Relaxed surfaces of PbF4 (I41/amd)

Miller indices refer to the conventional cell with roughly a = 6.7 Å, c = 6.0 Å. A slab's termination, or an adsorbate's site, needn't be the most stable one. Unless it was free, the lattice is the bulk crystal's, which may come from another functional.

A (101) slab (24 F and 6 Pb atoms), relaxed in r2SCAN+rVV10:
30
Lattice="5.6127 0 0 -1.6095 5.377 0 0 0 26.6041" pbc="T T F"
F 1.208 1.19 7.018
F 4.063 3.243 7.803
F 4.29 0.477 8.15
F 1.166 3.819 8.15
Pb 0.203 1.938 8.533
Pb 2.971 4.056 9.427
F 0.492 0.086 9.791
F 2.061 2.193 9.791
F 4.794 2.699 10.124
F 1.538 5.123 10.544
F 3.267 3.836 11.696
F 1.614 0.888 12.18
F 4.419 1.364 12.449
F 0.352 3.441 12.449
Pb 1.826 4.908 12.773
Pb 0.608 1.636 13.831
F 2.083 3.104 14.155
F 3.629 5.18 14.155
F 2.43 0.28 14.424
F 4.781 2.709 14.908
F 0.896 1.422 16.06
F 3.253 3.846 16.48
F 3.552 1.082 16.813
F 0.374 4.352 16.813
Pb -0.537 2.489 17.177
Pb 2.231 4.607 18.071
F 5.367 0.691 18.454
F 1.269 2.726 18.454
F 3.984 3.302 18.801
F 1.227 5.355 19.586

A (112) slab (40 F and 10 Pb atoms), relaxed in r2SCAN+rVV10:
50
Lattice="5.6127 0 0 0 9.4803 0 0 0 26.8815" pbc="T T F"
F 2.97 0.372 7.446
F 0.163 9.108 7.446
F 0.085 2.48 7.639
F 2.892 7 7.639
Pb 4.665 1.127 8.619
Pb 1.859 8.353 8.619
F 3.105 2.578 8.982
F 0.299 6.903 8.982
F 0.918 0.349 9.709
F 3.724 9.131 9.709
F 1.555 4.458 9.803
F 4.361 5.023 9.803
F 4.919 2.14 10.589
F 2.113 7.34 10.589
Pb 3.384 3.569 10.941
Pb 0.577 5.911 10.941
F 1.935 2.111 11.396
F 4.741 7.369 11.396
F 5.163 4.489 12.075
F 2.356 4.991 12.075
F 0.405 0.264 12.319
F 3.211 9.216 12.319
F 3.686 2.649 13.018
F 0.879 6.831 13.018
Pb 2.228 1.194 13.441
Pb 5.035 8.286 13.441
F 0.771 2.649 13.864
F 3.578 6.831 13.864
F 4.052 0.264 14.563
F 1.246 9.216 14.563
F 4.907 4.489 14.806
F 2.1 4.991 14.806
F 2.522 2.111 15.485
F 5.328 7.369 15.485
Pb 1.073 3.569 15.94
Pb 3.879 5.911 15.94
F 5.151 2.14 16.293
F 2.344 7.34 16.293
F 2.902 4.458 17.079
F 0.095 5.023 17.079
F 3.539 0.349 17.173
F 0.732 9.131 17.173
F 1.352 2.578 17.899
F 4.158 6.903 17.899
Pb 5.404 1.127 18.262
Pb 2.598 8.353 18.262
F 4.371 2.48 19.243
F 1.565 7 19.243
F 1.487 0.372 19.436
F 4.294 9.108 19.436

A (301) slab (48 F and 12 Pb atoms), relaxed in r2SCAN+rVV10:
60
Lattice="6.7036 0 0 -3.3518 9.6195 0 0 0 28.9949" pbc="T T F"
F -1.676 8.354 7.326
F 1.676 6.703 7.888
F 0.391 9.3 9.129
F 2.961 9.3 9.129
F 5.028 2.509 9.346
Pb -1.676 8.712 9.258
F 1.676 1.345 9.599
Pb 1.676 7.595 9.642
F -0.386 7.028 9.853
F 3.738 7.028 9.853
F 0.401 3.443 11.113
F 2.951 3.443 11.113
Pb 5.028 2.921 11.266
F 1.676 5.998 11.289
F -1.676 9.119 11.286
F 1.676 8.478 11.52
F -1.676 5.184 11.58
Pb 1.676 1.722 11.681
F -0.366 1.207 11.856
F 3.718 1.207 11.856
F -0.381 7.39 12.984
F 3.733 7.39 12.984
Pb 1.676 6.949 13.167
F 5.028 3.339 13.27
F 1.676 2.726 13.501
F 1.676 0.281 13.6
Pb -1.676 5.646 13.637
F 0.378 5.179 13.75
F 2.974 5.179 13.75
F 1.676 9.338 13.813
F -0.378 1.828 15.245
F 3.73 1.828 15.245
F 1.676 7.289 15.182
Pb 1.676 1.361 15.358
F -1.676 6.727 15.395
F 5.028 4.282 15.494
F 1.676 3.668 15.725
Pb 5.028 0.058 15.827
F -2.97 9.237 16.011
F -0.381 9.237 16.011
F 0.366 5.801 17.139
F 2.986 5.801 17.139
Pb -1.676 5.285 17.314
F 1.676 1.824 17.415
F 1.676 8.149 17.475
F 5.028 1.009 17.706
Pb 1.676 4.086 17.729
F -1.676 7.508 17.709
F -0.401 3.564 17.882
F 3.753 3.564 17.882
F -2.966 9.599 19.142
F -0.386 9.599 19.142
F -1.676 5.662 19.396
Pb 1.676 9.032 19.353
F 1.676 4.499 19.649
Pb -1.676 7.915 19.737
F 0.391 7.327 19.866
F 2.961 7.327 19.866
F 5.028 0.304 21.107
F -1.676 8.273 21.669

A (103) slab (48 F and 12 Pb atoms), relaxed in r2SCAN+rVV10:
60
Lattice="6.7036 0 0 -3.3518 10.4949 0 0 0 26.2974" pbc="T T F"
F 1.676 0.546 7.317
F -0.379 2.523 7.454
F 3.73 2.523 7.454
Pb 1.676 2.333 8.118
F 5.028 0.16 8.283
F 1.676 4.268 8.422
F 1.676 7.247 9.036
Pb 5.028 2.091 9.179
F 5.028 4.204 9.281
F -2.95 9.237 9.365
F -0.402 9.237 9.365
F 0.335 1.879 9.781
F 3.017 1.879 9.781
Pb 1.676 9.032 9.864
F -1.676 6.738 10.01
F 5.028 0.382 10.765
F 0.384 5.058 11.002
F 2.968 5.058 11.002
Pb -1.676 8.571 11.063
F 1.676 0.177 11.321
F 5.028 2.841 11.321
Pb 5.028 4.943 11.428
F 0.363 8.395 11.562
F 2.988 8.395 11.562
F 1.676 2.652 11.925
F -1.676 6.763 12.467
Pb 1.676 4.509 12.827
F 1.676 6.596 13.023
F 3.733 0.949 13.058
F 6.322 0.949 13.058
F -0.381 4.382 13.239
F 3.733 4.382 13.239
F -1.676 9.229 13.275
Pb 1.676 0.821 13.471
F 1.676 9.063 13.831
F 1.676 2.679 14.372
F -0.363 7.43 14.736
F 3.715 7.43 14.736
Pb 5.028 0.387 14.869
F 5.028 2.489 14.977
F 1.676 5.153 14.976
Pb 1.676 7.254 15.235
F 0.384 0.272 15.295
F 2.968 0.272 15.295
F 5.028 4.949 15.532
F 1.676 9.087 16.288
Pb -1.676 6.793 16.434
F 0.335 3.451 16.516
F 3.017 3.451 16.516
F 0.402 6.588 16.932
F 2.95 6.588 16.932
F 5.028 1.126 17.017
Pb 5.028 3.24 17.119
F -1.676 8.578 17.261
F 1.676 1.062 17.875
F 5.028 5.171 18.015
Pb 1.676 2.997 18.179
F -0.379 2.807 18.843
F 3.73 2.807 18.843
F 1.676 4.785 18.98

A (101) slab (40 F and 10 Pb atoms), relaxed in r2SCAN+rVV10 with the first 20 atoms held:
50
Lattice="5.6127 0 0 -1.6095 5.377 0 0 0 35.5548" pbc="T T F"
Pb 0.619 1.629 13.861
F 2.09 3.116 14.187
F 3.619 5.169 14.187
F 2.422 0.286 14.452
F 4.76 2.724 14.919
F 0.894 1.424 16.161
F 3.231 3.862 16.628
F 3.563 1.032 16.892
F 0.425 4.356 16.892
Pb -0.578 2.52 17.218
Pb 2.228 4.609 18.337
F 5.309 0.719 18.663
F 1.225 2.773 18.663
F 4.032 3.266 18.927
F 2.366 0.328 19.394
F 2.503 4.405 20.636
F 0.837 1.466 21.103
F 3.644 1.959 21.368
F -0.44 4.013 21.368
Pb 2.641 0.123 21.693
F 1.212 1.187 7.046
F 4.068 3.239 7.833
F 4.295 0.473 8.179
F 1.171 3.815 8.179
Pb 0.208 1.934 8.561
Pb 2.976 4.052 9.456
F 0.497 0.082 9.82
F 2.065 2.189 9.82
F 4.799 2.695 10.153
F 1.543 5.12 10.572
F 3.271 3.832 11.725
F 1.62 0.883 12.205
F 4.43 1.357 12.475
F 0.362 3.433 12.475
Pb 1.829 4.906 12.802
Pb -0.179 2.223 22.753
F 4.443 0.395 23.08
F 1.288 3.696 23.08
F 1.639 0.869 23.35
F 3.992 3.296 23.83
F 0.108 2.009 24.982
F 2.464 4.434 25.402
F 2.763 1.669 25.735
F -0.415 4.94 25.735
Pb 4.287 3.077 26.098
Pb 1.442 5.194 26.993
F 4.577 1.279 27.376
F 0.479 3.314 27.376
F 3.195 3.89 27.722
F 2.048 0.565 28.509
